Relaxed crystal structures

CsLiF2 (Fd-3m), relaxed in r2SCAN:
{"group": "Fd-3m", "origin": 2, "cell": {"a": 8.267}, "sites": [["Cs", "8b", 0.375, 0.375, 0.375], ["Li", "8a", 0.125, 0.125, 0.125], ["F", "16c", 0, 0, 0]]}

Cs3Li2F5 (I213), relaxed in r2SCAN:
{"group": "I2_13", "cell": {"a": 9.309}, "sites": [["Cs", "12b", 0.4246, 0, 0.25], ["Li", "8a", 0.137, 0.137, 0.137], ["F", "12b", 0.0521, 0, 0.25], ["F", "8a", 0.261, 0.261, 0.261]]}

CsKF2 (Fd-3m), relaxed in r2SCAN:
{"group": "Fd-3m", "origin": 2, "cell": {"a": 11.333}, "sites": [["Cs", "16d", 0.5, 0.5, 0.5], ["K", "16c", 0, 0, 0], ["F", "32e", 0.2397, 0.2397, 0.2397]]}

Cs3LiF4 (I-43m), relaxed in r2SCAN:
{"group": "I-43m", "cell": {"a": 7.128}, "sites": [["Cs", "6b", 0, 0.5, 0.5], ["Li", "2a", 0, 0, 0], ["F", "8c", 0.1578, 0.1578, 0.1578]]}
